Relaxed structures from a DFT study of SiH3(NMe2) adsorbed on hydroxylated wurtzite ZnO(10-10), with 3.0 terminal OH, 3.0 bridging OH and 3.0 H2O per nm²

They can include metastable forms and reference structures, such as a clean host or a free molecule. Learned potentials proposed many of the starting structures, and made any amorphous part.

A slab (C2H41NO80SiZn64), relaxed in r2SCAN+rVV10 with the first 88 atoms held:
189
Lattice="12.9027 0 0 0 10.3924 0 0 0 35" pbc="T T F"
H 1.854 4.167 5.003
H 8.318 4.17 5.008
H 1.847 9.373 5
H 8.319 9.37 5.009
H 6.069 4.037 5.57
H 12.515 4.037 5.569
H 6.075 9.238 5.571
H 12.517 9.236 5.568
O 1.286 4.003 5.761
O 5.088 4.026 5.765
O 7.744 4.007 5.762
O 11.533 4.026 5.764
O 1.282 9.206 5.76
O 5.092 9.226 5.764
O 7.747 9.205 5.763
O 11.533 9.224 5.76
H 4.942 3.122 6.176
H 11.389 3.121 6.174
H 4.946 8.321 6.171
H 11.388 8.32 6.169
H 1.544 2.453 6.562
H 7.999 2.456 6.565
H 1.546 7.647 6.561
H 8.002 7.651 6.565
O 4.84 1.925 7.349
O 11.291 1.925 7.347
Zn 1.596 5.087 7.326
Zn 8.048 5.091 7.327
O 4.841 7.121 7.347
O 11.292 7.121 7.347
Zn 1.595 10.286 7.326
Zn 8.048 10.287 7.33
Zn 4.858 0.016 7.388
Zn 11.307 0.016 7.384
O 1.598 1.899 7.387
O 8.049 1.902 7.389
Zn 4.857 5.213 7.388
Zn 11.308 5.212 7.388
O 1.599 7.095 7.386
O 8.051 7.097 7.39
Zn 3.285 2.573 8.286
Zn 6.37 2.577 8.334
Zn 9.738 2.574 8.288
Zn 12.822 2.575 8.333
O 3.223 4.545 8.29
O 9.675 4.546 8.292
Zn 3.287 7.769 8.285
Zn 6.372 7.772 8.333
Zn 9.739 7.77 8.288
Zn 12.823 7.772 8.332
O 3.223 9.742 8.289
O 9.676 9.742 8.292
O 0.008 4.541 8.365
O 6.46 4.542 8.366
O 0.007 9.737 8.365
O 6.46 9.737 8.367
O 3.217 1.942 10.145
O 9.669 1.943 10.146
O 3.217 7.139 10.144
O 9.669 7.139 10.147
O 0 1.941 10.18
O 6.451 1.942 10.181
Zn 0.002 5.164 10.217
Zn 3.221 5.161 10.169
Zn 6.453 5.164 10.218
Zn 9.673 5.161 10.171
O 0 7.138 10.18
O 6.451 7.138 10.181
Zn 0.001 10.359 10.217
Zn 3.221 10.357 10.169
Zn 6.452 10.36 10.218
Zn 9.673 10.357 10.171
Zn 1.617 2.58 11.08
Zn 4.825 2.575 11.082
Zn 8.068 2.58 11.08
Zn 11.278 2.576 11.082
O 1.624 4.546 11.136
O 4.824 4.545 11.131
O 8.075 4.546 11.136
O 11.277 4.545 11.132
Zn 1.617 7.777 11.079
Zn 4.826 7.771 11.081
Zn 8.068 7.777 11.08
Zn 11.279 7.772 11.082
O 1.623 9.742 11.136
O 4.824 9.74 11.131
O 8.075 9.743 11.136
O 11.276 9.74 11.132
O 1.596 7.158 12.95
O 1.596 1.964 12.953
O 4.842 1.96 12.957
O 8.05 1.963 12.953
O 11.294 1.96 12.957
Zn 1.607 5.189 12.99
Zn 4.838 5.182 12.985
Zn 8.059 5.19 12.989
Zn 11.294 5.183 12.985
O 4.844 7.154 12.953
O 8.049 7.159 12.953
O 11.294 7.156 12.957
Zn 1.606 10.387 12.989
Zn 4.843 10.38 12.982
Zn 8.06 10.386 12.989
Zn 11.293 10.38 12.984
Zn 3.216 2.584 13.877
Zn 6.449 2.58 13.916
Zn 9.669 2.583 13.877
Zn 12.9 2.582 13.917
O 0.001 4.559 13.933
O 3.22 4.556 13.906
O 6.453 4.558 13.926
O 9.673 4.555 13.903
Zn 3.218 7.779 13.868
Zn 6.447 7.775 13.915
Zn 9.669 7.778 13.876
Zn 12.901 7.776 13.917
O 0.001 9.754 13.928
O 3.222 9.752 13.896
O 6.454 9.753 13.927
O 9.673 9.751 13.903
O 3.208 1.957 15.724
O 9.664 1.958 15.726
Zn 9.751 5.19 15.748
O 3.216 7.156 15.711
O 9.662 7.155 15.725
Zn 3.306 10.385 15.74
Zn 9.753 10.385 15.748
O 6.446 1.962 15.793
O 12.896 1.963 15.794
Zn 3.296 5.192 15.754
Zn 6.378 5.188 15.785
Zn 12.836 5.191 15.793
O 6.443 7.16 15.792
O 12.899 7.165 15.795
Zn 6.384 10.382 15.785
Zn 12.833 10.383 15.786
Zn 4.813 2.628 16.7
Zn 11.267 2.633 16.702
O 1.616 4.52 16.7
O 4.831 4.535 16.731
O 8.069 4.513 16.689
O 11.281 4.542 16.737
Zn 4.809 7.827 16.706
Zn 11.268 7.824 16.702
O 1.623 9.713 16.68
O 4.834 9.737 16.733
O 8.072 9.711 16.692
O 11.283 9.736 16.739
Zn 1.621 2.516 16.757
Zn 8.072 2.506 16.757
Zn 1.632 7.699 16.763
Zn 8.068 7.704 16.753
H 1.658 5.076 17.527
H 8.115 5.066 17.513
H 1.684 10.263 17.503
H 8.121 10.265 17.515
H 4.723 0.536 17.911
H 11.177 0.537 17.902
H 4.728 5.739 17.917
H 11.169 5.73 17.914
O 1.919 1.444 18.331
O 4.58 1.44 18.323
O 8.381 1.426 18.326
O 11.036 1.438 18.324
O 1.931 6.606 18.311
O 4.562 6.641 18.319
O 8.366 6.623 18.324
O 11.008 6.633 18.324
H 3.599 1.457 18.517
H 10.053 1.454 18.516
H 3.563 6.642 18.474
H 10.021 6.641 18.501
H 1.365 1.645 19.091
H 7.803 1.588 19.076
H 7.789 6.785 19.074
H 1.456 6.956 19.088
H 0.32 9.727 19.094
H 3.007 9.283 19.324
H 11.957 8.585 19.561
C 12.804 9.167 19.933
N 0.905 8.271 20.503
Si 2.513 8.903 20.67
H 12.425 9.894 20.666
H 12.417 6.868 21.196
H 3.35 7.832 21.258
H 2.584 10.114 21.543
C 0.351 7.459 21.58
H 1.108 6.774 21.963
H 12.882 8.068 22.417

A slab (C2H41NO80SiZn64), relaxed in r2SCAN+rVV10 with the first 88 atoms held:
189
Lattice="12.9027 0 0 0 10.3924 0 0 0 35" pbc="T T F"
H 1.854 4.167 5.003
H 8.318 4.17 5.008
H 1.847 9.373 5
H 8.319 9.37 5.009
H 6.069 4.037 5.57
H 12.515 4.037 5.569
H 6.075 9.238 5.571
H 12.517 9.236 5.568
O 1.286 4.003 5.761
O 5.088 4.026 5.765
O 7.744 4.007 5.762
O 11.533 4.026 5.764
O 1.282 9.206 5.76
O 5.092 9.226 5.764
O 7.747 9.205 5.763
O 11.533 9.224 5.76
H 4.942 3.122 6.176
H 11.389 3.121 6.174
H 4.946 8.321 6.171
H 11.388 8.32 6.169
H 1.544 2.453 6.562
H 7.999 2.456 6.565
H 1.546 7.647 6.561
H 8.002 7.651 6.565
O 4.84 1.925 7.349
O 11.291 1.925 7.347
Zn 1.596 5.087 7.326
Zn 8.048 5.091 7.327
O 4.841 7.121 7.347
O 11.292 7.121 7.347
Zn 1.595 10.286 7.326
Zn 8.048 10.287 7.33
Zn 4.858 0.016 7.388
Zn 11.307 0.016 7.384
O 1.598 1.899 7.387
O 8.049 1.902 7.389
Zn 4.857 5.213 7.388
Zn 11.308 5.212 7.388
O 1.599 7.095 7.386
O 8.051 7.097 7.39
Zn 3.285 2.573 8.286
Zn 6.37 2.577 8.334
Zn 9.738 2.574 8.288
Zn 12.822 2.575 8.333
O 3.223 4.545 8.29
O 9.675 4.546 8.292
Zn 3.287 7.769 8.285
Zn 6.372 7.772 8.333
Zn 9.739 7.77 8.288
Zn 12.823 7.772 8.332
O 3.223 9.742 8.289
O 9.676 9.742 8.292
O 0.008 4.541 8.365
O 6.46 4.542 8.366
O 0.007 9.737 8.365
O 6.46 9.737 8.367
O 3.217 1.942 10.145
O 9.669 1.943 10.146
O 3.217 7.139 10.144
O 9.669 7.139 10.147
O 0 1.941 10.18
O 6.451 1.942 10.181
Zn 0.002 5.164 10.217
Zn 3.221 5.161 10.169
Zn 6.453 5.164 10.218
Zn 9.673 5.161 10.171
O 0 7.138 10.18
O 6.451 7.138 10.181
Zn 0.001 10.359 10.217
Zn 3.221 10.357 10.169
Zn 6.452 10.36 10.218
Zn 9.673 10.357 10.171
Zn 1.617 2.58 11.08
Zn 4.825 2.575 11.082
Zn 8.068 2.58 11.08
Zn 11.278 2.576 11.082
O 1.624 4.546 11.136
O 4.824 4.545 11.131
O 8.075 4.546 11.136
O 11.277 4.545 11.132
Zn 1.617 7.777 11.079
Zn 4.826 7.771 11.081
Zn 8.068 7.777 11.08
Zn 11.279 7.772 11.082
O 1.623 9.742 11.136
O 4.824 9.74 11.131
O 8.075 9.743 11.136
O 11.276 9.74 11.132
O 1.595 7.157 12.949
O 1.597 1.963 12.953
O 4.843 1.961 12.957
O 8.05 1.962 12.953
O 11.294 1.96 12.957
Zn 1.608 5.188 12.991
Zn 4.839 5.181 12.985
Zn 8.059 5.19 12.989
Zn 11.294 5.182 12.985
O 4.845 7.152 12.951
O 8.05 7.158 12.952
O 11.293 7.154 12.956
Zn 1.606 10.387 12.988
Zn 4.843 10.381 12.981
Zn 8.059 10.386 12.989
Zn 11.291 10.38 12.983
Zn 3.217 2.583 13.877
Zn 6.449 2.58 13.917
Zn 9.669 2.583 13.877
Zn 12.9 2.581 13.918
O 0.002 4.558 13.933
O 3.22 4.555 13.907
O 6.453 4.557 13.927
O 9.673 4.555 13.903
Zn 3.219 7.779 13.864
Zn 6.448 7.774 13.914
Zn 9.669 7.777 13.875
Zn 12.9 7.774 13.915
O 0.001 9.752 13.925
O 3.223 9.752 13.894
O 6.453 9.753 13.927
O 9.673 9.751 13.903
O 3.209 1.957 15.725
O 9.664 1.956 15.725
Zn 9.752 5.189 15.749
O 3.218 7.154 15.705
O 9.661 7.155 15.724
Zn 3.304 10.384 15.738
Zn 9.751 10.384 15.747
O 6.447 1.96 15.794
O 12.898 1.961 15.794
Zn 3.299 5.191 15.756
Zn 6.378 5.186 15.786
Zn 12.836 5.188 15.795
O 6.444 7.16 15.79
O 12.897 7.161 15.792
Zn 6.382 10.38 15.786
Zn 12.833 10.381 15.782
Zn 4.814 2.629 16.699
Zn 11.267 2.631 16.701
O 1.617 4.516 16.704
O 4.833 4.535 16.733
O 8.069 4.512 16.689
O 11.282 4.539 16.736
Zn 4.811 7.824 16.7
Zn 11.267 7.822 16.703
O 1.623 9.711 16.678
O 4.83 9.736 16.735
O 8.07 9.71 16.692
O 11.283 9.734 16.735
Zn 1.621 2.512 16.76
Zn 8.073 2.505 16.758
Zn 1.63 7.697 16.751
Zn 8.069 7.703 16.754
H 1.663 5.073 17.529
H 8.115 5.065 17.514
H 1.675 10.279 17.494
H 8.121 10.265 17.515
H 4.726 0.534 17.902
H 11.18 0.535 17.9
H 11.171 5.734 17.922
H 4.731 5.754 17.934
O 1.919 1.412 18.319
O 4.581 1.436 18.322
O 8.384 1.425 18.326
O 11.04 1.436 18.323
O 1.95 6.617 18.302
O 8.364 6.621 18.324
O 11.006 6.638 18.324
O 4.555 6.657 18.325
H 3.601 1.45 18.514
H 10.058 1.452 18.516
H 10.02 6.643 18.502
H 3.547 6.652 18.461
H 0.155 9.316 18.912
H 1.338 1.568 19.069
H 7.81 1.589 19.078
H 7.787 6.783 19.075
H 1.499 6.959 19.098
H 2.551 9.214 19.5
H 11.889 8.479 19.933
C 12.826 9.036 19.947
N 0.994 8.21 20.496
C 2.275 8.909 20.515
H 12.68 9.966 20.514
H 3.06 8.25 20.892
H 2.248 9.815 21.137
H 12.284 6.428 21.491
Si 0.606 7.185 21.839
H 1.76 6.28 22.051
H 0.359 7.931 23.108

A slab (C2H41NO80SiZn64), relaxed in r2SCAN+rVV10 with the first 88 atoms held:
189
Lattice="12.9027 0 0 0 10.3924 0 0 0 35" pbc="T T F"
H 1.854 4.167 5.003
H 8.318 4.17 5.008
H 1.847 9.373 5
H 8.319 9.37 5.009
H 6.069 4.037 5.57
H 12.515 4.037 5.569
H 6.075 9.238 5.571
H 12.517 9.236 5.568
O 1.286 4.003 5.761
O 5.088 4.026 5.765
O 7.744 4.007 5.762
O 11.533 4.026 5.764
O 1.282 9.206 5.76
O 5.092 9.226 5.764
O 7.747 9.205 5.763
O 11.533 9.224 5.76
H 4.942 3.122 6.176
H 11.389 3.121 6.174
H 4.946 8.321 6.171
H 11.388 8.32 6.169
H 1.544 2.453 6.562
H 7.999 2.456 6.565
H 1.546 7.647 6.561
H 8.002 7.651 6.565
O 4.84 1.925 7.349
O 11.291 1.925 7.347
Zn 1.596 5.087 7.326
Zn 8.048 5.091 7.327
O 4.841 7.121 7.347
O 11.292 7.121 7.347
Zn 1.595 10.286 7.326
Zn 8.048 10.287 7.33
Zn 4.858 0.016 7.388
Zn 11.307 0.016 7.384
O 1.598 1.899 7.387
O 8.049 1.902 7.389
Zn 4.857 5.213 7.388
Zn 11.308 5.212 7.388
O 1.599 7.095 7.386
O 8.051 7.097 7.39
Zn 3.285 2.573 8.286
Zn 6.37 2.577 8.334
Zn 9.738 2.574 8.288
Zn 12.822 2.575 8.333
O 3.223 4.545 8.29
O 9.675 4.546 8.292
Zn 3.287 7.769 8.285
Zn 6.372 7.772 8.333
Zn 9.739 7.77 8.288
Zn 12.823 7.772 8.332
O 3.223 9.742 8.289
O 9.676 9.742 8.292
O 0.008 4.541 8.365
O 6.46 4.542 8.366
O 0.007 9.737 8.365
O 6.46 9.737 8.367
O 3.217 1.942 10.145
O 9.669 1.943 10.146
O 3.217 7.139 10.144
O 9.669 7.139 10.147
O 0 1.941 10.18
O 6.451 1.942 10.181
Zn 0.002 5.164 10.217
Zn 3.221 5.161 10.169
Zn 6.453 5.164 10.218
Zn 9.673 5.161 10.171
O 0 7.138 10.18
O 6.451 7.138 10.181
Zn 0.001 10.359 10.217
Zn 3.221 10.357 10.169
Zn 6.452 10.36 10.218
Zn 9.673 10.357 10.171
Zn 1.617 2.58 11.08
Zn 4.825 2.575 11.082
Zn 8.068 2.58 11.08
Zn 11.278 2.576 11.082
O 1.624 4.546 11.136
O 4.824 4.545 11.131
O 8.075 4.546 11.136
O 11.277 4.545 11.132
Zn 1.617 7.777 11.079
Zn 4.826 7.771 11.081
Zn 8.068 7.777 11.08
Zn 11.279 7.772 11.082
O 1.623 9.742 11.136
O 4.824 9.74 11.131
O 8.075 9.743 11.136
O 11.276 9.74 11.132
O 1.597 1.964 12.953
O 4.841 1.961 12.957
O 8.049 1.964 12.953
O 11.294 1.961 12.957
Zn 1.607 5.189 12.991
Zn 4.838 5.182 12.985
Zn 8.06 5.191 12.989
Zn 11.295 5.184 12.986
O 1.596 7.158 12.95
O 4.844 7.154 12.953
O 8.051 7.159 12.952
O 11.296 7.156 12.957
Zn 1.607 10.387 12.988
Zn 4.842 10.382 12.981
Zn 8.056 10.387 12.988
Zn 11.291 10.38 12.983
Zn 3.216 2.585 13.877
Zn 6.449 2.581 13.916
Zn 9.669 2.586 13.875
Zn 12.9 2.583 13.918
O 0.003 4.56 13.936
O 3.22 4.556 13.908
O 6.454 4.558 13.925
O 9.674 4.558 13.904
Zn 0 7.774 13.921
Zn 3.217 7.779 13.87
Zn 6.449 7.776 13.912
Zn 9.671 7.778 13.877
O 0.001 9.752 13.923
O 3.223 9.752 13.896
O 6.451 9.754 13.928
O 9.669 9.751 13.896
O 3.21 1.958 15.726
O 9.661 1.962 15.724
O 3.214 7.158 15.714
O 9.667 7.156 15.726
Zn 3.304 10.385 15.739
Zn 9.74 10.39 15.738
O 6.446 1.961 15.793
O 12.897 1.963 15.795
Zn 3.297 5.195 15.756
Zn 6.383 5.189 15.783
Zn 9.756 5.191 15.751
Zn 12.837 5.19 15.798
O -0.001 7.163 15.8
O 6.448 7.162 15.79
Zn 6.379 10.381 15.787
Zn 12.83 10.382 15.78
Zn 4.814 2.631 16.697
Zn 11.266 2.631 16.702
O 1.619 4.515 16.707
O 4.836 4.537 16.729
O 8.07 4.516 16.691
O 11.284 4.54 16.74
Zn 4.815 7.827 16.699
Zn 11.271 7.831 16.708
O 1.623 9.713 16.669
O 4.829 9.738 16.741
O 8.067 9.711 16.691
O 11.272 9.741 16.718
Zn 1.62 2.507 16.76
Zn 8.071 2.51 16.757
Zn 1.628 7.7 16.771
Zn 8.074 7.704 16.755
H 1.666 5.059 17.538
H 8.118 5.07 17.514
H 1.657 10.271 17.49
H 8.119 10.267 17.514
H 4.723 0.54 17.906
H 11.174 0.53 17.887
H 4.749 5.74 17.911
H 11.181 5.743 17.924
O 1.918 1.42 18.329
O 4.58 1.442 18.325
O 8.377 1.425 18.324
O 11.034 1.428 18.318
O 1.972 6.622 18.32
O 4.574 6.641 18.314
O 8.372 6.624 18.325
O 11.025 6.647 18.328
H 3.564 6.635 18.441
H 10.052 1.446 18.511
H 3.599 1.46 18.517
H 10.042 6.655 18.515
H 12.882 9.362 18.856
H 1.329 1.583 19.071
H 7.803 1.589 19.076
H 7.793 6.787 19.074
H 1.602 6.982 19.146
H 2.703 9.434 19.404
H 3.557 8.163 20.288
Si 0.066 9.197 20.328
C 2.765 8.913 20.363
N 1.49 8.271 20.68
H 0.106 0.171 20.934
H 11.796 8.462 20.852
H 3.06 9.649 21.125
H 2.321 6.729 21.833
C 1.558 7.509 21.921
H 0.601 7.027 22.12
H 1.82 8.136 22.786

A slab (C2H41NO80SiZn64), relaxed in r2SCAN+rVV10 with the first 88 atoms held:
189
Lattice="12.9027 0 0 0 10.3924 0 0 0 35" pbc="T T F"
H 1.854 4.167 5.003
H 8.318 4.17 5.008
H 1.847 9.373 5
H 8.319 9.37 5.009
H 6.069 4.037 5.57
H 12.515 4.037 5.569
H 6.075 9.238 5.571
H 12.517 9.236 5.568
O 1.286 4.003 5.761
O 5.088 4.026 5.765
O 7.744 4.007 5.762
O 11.533 4.026 5.764
O 1.282 9.206 5.76
O 5.092 9.226 5.764
O 7.747 9.205 5.763
O 11.533 9.224 5.76
H 4.942 3.122 6.176
H 11.389 3.121 6.174
H 4.946 8.321 6.171
H 11.388 8.32 6.169
H 1.544 2.453 6.562
H 7.999 2.456 6.565
H 1.546 7.647 6.561
H 8.002 7.651 6.565
O 4.84 1.925 7.349
O 11.291 1.925 7.347
Zn 1.596 5.087 7.326
Zn 8.048 5.091 7.327
O 4.841 7.121 7.347
O 11.292 7.121 7.347
Zn 1.595 10.286 7.326
Zn 8.048 10.287 7.33
Zn 4.858 0.016 7.388
Zn 11.307 0.016 7.384
O 1.598 1.899 7.387
O 8.049 1.902 7.389
Zn 4.857 5.213 7.388
Zn 11.308 5.212 7.388
O 1.599 7.095 7.386
O 8.051 7.097 7.39
Zn 3.285 2.573 8.286
Zn 6.37 2.577 8.334
Zn 9.738 2.574 8.288
Zn 12.822 2.575 8.333
O 3.223 4.545 8.29
O 9.675 4.546 8.292
Zn 3.287 7.769 8.285
Zn 6.372 7.772 8.333
Zn 9.739 7.77 8.288
Zn 12.823 7.772 8.332
O 3.223 9.742 8.289
O 9.676 9.742 8.292
O 0.008 4.541 8.365
O 6.46 4.542 8.366
O 0.007 9.737 8.365
O 6.46 9.737 8.367
O 3.217 1.942 10.145
O 9.669 1.943 10.146
O 3.217 7.139 10.144
O 9.669 7.139 10.147
O 0 1.941 10.18
O 6.451 1.942 10.181
Zn 0.002 5.164 10.217
Zn 3.221 5.161 10.169
Zn 6.453 5.164 10.218
Zn 9.673 5.161 10.171
O 0 7.138 10.18
O 6.451 7.138 10.181
Zn 0.001 10.359 10.217
Zn 3.221 10.357 10.169
Zn 6.452 10.36 10.218
Zn 9.673 10.357 10.171
Zn 1.617 2.58 11.08
Zn 4.825 2.575 11.082
Zn 8.068 2.58 11.08
Zn 11.278 2.576 11.082
O 1.624 4.546 11.136
O 4.824 4.545 11.131
O 8.075 4.546 11.136
O 11.277 4.545 11.132
Zn 1.617 7.777 11.079
Zn 4.826 7.771 11.081
Zn 8.068 7.777 11.08
Zn 11.279 7.772 11.082
O 1.623 9.742 11.136
O 4.824 9.74 11.131
O 8.075 9.743 11.136
O 11.276 9.74 11.132
O 1.596 7.158 12.95
O 1.598 1.963 12.953
O 4.844 1.961 12.956
O 8.05 1.963 12.953
O 11.295 1.959 12.958
Zn 1.607 5.19 12.99
Zn 4.839 5.183 12.985
Zn 8.057 5.19 12.989
Zn 11.293 5.182 12.985
O 4.844 7.155 12.954
O 8.047 7.159 12.954
O 11.292 7.154 12.955
Zn 1.607 10.387 12.989
Zn 4.843 10.381 12.982
Zn 8.058 10.386 12.988
Zn 11.293 10.38 12.984
Zn 3.218 2.585 13.875
Zn 6.449 2.582 13.916
Zn 9.669 2.582 13.876
Zn 12.901 2.578 13.92
O 0.001 4.556 13.93
O 3.22 4.557 13.905
O 6.452 4.559 13.93
O 9.671 4.554 13.901
Zn 3.217 7.781 13.869
Zn 6.447 7.775 13.919
Zn 9.668 7.776 13.876
Zn 12.899 7.777 13.913
O 9.672 9.749 13.899
O 0.001 9.755 13.928
O 3.223 9.754 13.897
O 6.453 9.753 13.928
Zn 3.309 0 15.741
O 3.215 1.964 15.723
O 9.664 1.955 15.725
Zn 9.749 5.187 15.745
O 3.211 7.156 15.711
O 9.661 7.152 15.725
Zn 9.748 10.382 15.743
O -0.001 1.961 15.799
O 6.448 1.963 15.792
Zn 3.295 5.192 15.754
Zn 6.376 5.19 15.79
Zn 12.835 5.188 15.789
O 6.441 7.163 15.799
O 12.892 7.16 15.787
Zn 6.382 10.382 15.787
Zn 12.836 10.38 15.789
Zn 4.818 2.636 16.699
Zn 11.269 2.622 16.704
O 1.615 4.521 16.7
O 4.829 4.544 16.739
O 8.068 4.513 16.691
O 11.281 4.532 16.73
Zn 4.804 7.828 16.704
Zn 11.267 7.822 16.705
O 1.629 9.712 16.672
O 4.833 9.738 16.736
O 8.07 9.709 16.692
O 11.279 9.732 16.729
Zn 1.627 2.515 16.762
Zn 8.073 2.505 16.757
Zn 1.621 7.701 16.753
Zn 8.07 7.702 16.758
H 1.654 5.088 17.521
H 8.118 5.064 17.516
H 1.681 10.254 17.501
H 8.122 10.264 17.515
H 4.741 0.545 17.908
H 11.172 0.522 17.892
H 11.175 5.707 17.885
H 4.697 5.755 17.936
O 1.96 1.442 18.327
O 4.601 1.448 18.324
O 8.381 1.424 18.325
O 11.033 1.42 18.325
O 1.901 6.623 18.313
O 8.379 6.623 18.328
O 11.029 6.609 18.31
O 4.526 6.658 18.331
H 10.05 1.44 18.514
H 3.618 1.466 18.517
H 10.045 6.629 18.499
H 3.526 6.662 18.482
H 1.372 1.579 19.074
H 7.802 1.585 19.075
H 7.811 6.791 19.084
H 1.345 6.912 19.063
H 0.25 9.772 19.079
H 11.154 8.72 20.013
Si 12.548 9.138 20.273
H 2.395 8.846 20.572
N 0.605 7.743 20.666
H 11.913 6.413 20.933
H 2.59 7.161 21.057
C 1.948 8.041 21.161
H 0.608 5.733 21.262
C 12.887 6.627 21.371
H 12.56 10.15 21.371
H 1.947 8.345 22.217
H 12.765 6.821 22.446

A slab (C2H41NO80SiZn64), relaxed in r2SCAN+rVV10 with the first 88 atoms held:
189
Lattice="12.9027 0 0 0 10.3924 0 0 0 35" pbc="T T F"
H 1.854 4.167 5.003
H 8.318 4.17 5.008
H 1.847 9.373 5
H 8.319 9.37 5.009
H 6.069 4.037 5.57
H 12.515 4.037 5.569
H 6.075 9.238 5.571
H 12.517 9.236 5.568
O 1.286 4.003 5.761
O 5.088 4.026 5.765
O 7.744 4.007 5.762
O 11.533 4.026 5.764
O 1.282 9.206 5.76
O 5.092 9.226 5.764
O 7.747 9.205 5.763
O 11.533 9.224 5.76
H 4.942 3.122 6.176
H 11.389 3.121 6.174
H 4.946 8.321 6.171
H 11.388 8.32 6.169
H 1.544 2.453 6.562
H 7.999 2.456 6.565
H 1.546 7.647 6.561
H 8.002 7.651 6.565
O 4.84 1.925 7.349
O 11.291 1.925 7.347
Zn 1.596 5.087 7.326
Zn 8.048 5.091 7.327
O 4.841 7.121 7.347
O 11.292 7.121 7.347
Zn 1.595 10.286 7.326
Zn 8.048 10.287 7.33
Zn 4.858 0.016 7.388
Zn 11.307 0.016 7.384
O 1.598 1.899 7.387
O 8.049 1.902 7.389
Zn 4.857 5.213 7.388
Zn 11.308 5.212 7.388
O 1.599 7.095 7.386
O 8.051 7.097 7.39
Zn 3.285 2.573 8.286
Zn 6.37 2.577 8.334
Zn 9.738 2.574 8.288
Zn 12.822 2.575 8.333
O 3.223 4.545 8.29
O 9.675 4.546 8.292
Zn 3.287 7.769 8.285
Zn 6.372 7.772 8.333
Zn 9.739 7.77 8.288
Zn 12.823 7.772 8.332
O 3.223 9.742 8.289
O 9.676 9.742 8.292
O 0.008 4.541 8.365
O 6.46 4.542 8.366
O 0.007 9.737 8.365
O 6.46 9.737 8.367
O 3.217 1.942 10.145
O 9.669 1.943 10.146
O 3.217 7.139 10.144
O 9.669 7.139 10.147
O 0 1.941 10.18
O 6.451 1.942 10.181
Zn 0.002 5.164 10.217
Zn 3.221 5.161 10.169
Zn 6.453 5.164 10.218
Zn 9.673 5.161 10.171
O 0 7.138 10.18
O 6.451 7.138 10.181
Zn 0.001 10.359 10.217
Zn 3.221 10.357 10.169
Zn 6.452 10.36 10.218
Zn 9.673 10.357 10.171
Zn 1.617 2.58 11.08
Zn 4.825 2.575 11.082
Zn 8.068 2.58 11.08
Zn 11.278 2.576 11.082
O 1.624 4.546 11.136
O 4.824 4.545 11.131
O 8.075 4.546 11.136
O 11.277 4.545 11.132
Zn 1.617 7.777 11.079
Zn 4.826 7.771 11.081
Zn 8.068 7.777 11.08
Zn 11.279 7.772 11.082
O 1.623 9.742 11.136
O 4.824 9.74 11.131
O 8.075 9.743 11.136
O 11.276 9.74 11.132
O 8.05 7.151 12.937
O 11.287 7.154 12.945
O 1.613 1.963 12.955
O 4.834 1.963 12.959
O 8.046 1.964 12.951
O 11.291 1.961 12.954
Zn 1.626 5.196 12.991
Zn 4.838 5.175 12.995
Zn 8.047 5.184 12.993
Zn 11.288 5.184 12.979
O 4.823 7.149 12.959
O 1.629 7.166 12.968
Zn 1.626 10.383 12.991
Zn 4.83 10.38 12.984
Zn 8.055 10.39 12.986
Zn 11.283 10.383 12.978
Zn 0.001 2.579 13.894
Zn 3.223 2.607 13.889
Zn 6.445 2.576 13.923
Zn 9.663 2.58 13.873
O 6.449 4.55 13.934
O 0.007 4.555 13.908
O 9.673 4.551 13.894
Zn 6.444 7.781 13.888
Zn 9.657 7.781 13.86
Zn 12.9 7.788 13.864
O 3.224 9.725 13.913
O 0.001 9.763 13.91
O 6.449 9.76 13.914
O 9.669 9.754 13.902
O 3.218 4.583 13.959
Zn 3.24 7.749 13.957
O 3.22 1.944 15.724
O 9.661 1.961 15.723
Zn 9.734 5.186 15.734
Zn 12.821 5.186 15.75
O 9.665 7.148 15.7
O 6.465 7.168 15.729
O 12.871 7.154 15.73
Zn 9.734 10.388 15.75
Zn 12.807 0.013 15.758
O 6.455 1.937 15.791
O 12.883 1.982 15.78
Zn 3.34 5.204 15.831
Zn 6.371 5.209 15.803
Zn 3.323 10.368 15.75
Zn 6.386 10.354 15.783
O 3.228 7.172 15.866
Zn 11.246 7.841 16.639
Zn 1.623 2.468 16.729
Zn 4.831 2.62 16.699
Zn 11.255 2.644 16.695
O 1.599 4.504 16.705
O 8.075 4.512 16.687
O 11.283 4.558 16.733
Zn 1.563 7.755 16.677
O 1.597 9.749 16.653
O 4.839 9.733 16.75
O 8.074 9.687 16.691
O 11.28 9.744 16.728
Zn 8.065 2.51 16.758
O 4.856 4.513 16.754
Zn 8.057 7.661 16.754
Zn 4.904 7.804 16.87
H 8.161 5.088 17.499
H 8.118 10.231 17.518
H 1.648 10.277 17.492
H 1.554 4.915 17.584
H 11.189 5.72 17.836
H 4.727 0.514 17.868
H 11.183 0.555 17.909
O 1.914 1.428 18.329
O 4.59 1.411 18.319
O 8.393 1.436 18.328
O 11.036 1.457 18.321
H 5.274 5.943 18.251
O 8.453 6.603 18.314
O 11.102 6.626 18.291
O 1.091 6.913 18.441
H 3.611 1.438 18.509
H 10.05 1.468 18.509
H 10.133 6.662 18.547
O 5.449 6.874 18.465
H 0.16 6.879 18.719
H 2.959 8.248 18.651
H 7.675 6.676 18.884
H 1.309 1.586 19.059
H 7.822 1.607 19.081
H 2.871 5.803 19.589
Si 2.435 7.226 19.609
H 4.78 7.29 19.861
H 4.271 9.586 19.945
N 4.101 7.608 20.622
H 1.586 7.668 20.75
C 4.313 9.035 20.884
H 5.287 9.205 21.348
H 4.16 5.743 21.572
H 3.532 9.41 21.55
C 4.264 6.796 21.83
H 5.246 6.958 22.28
H 3.494 7.06 22.558
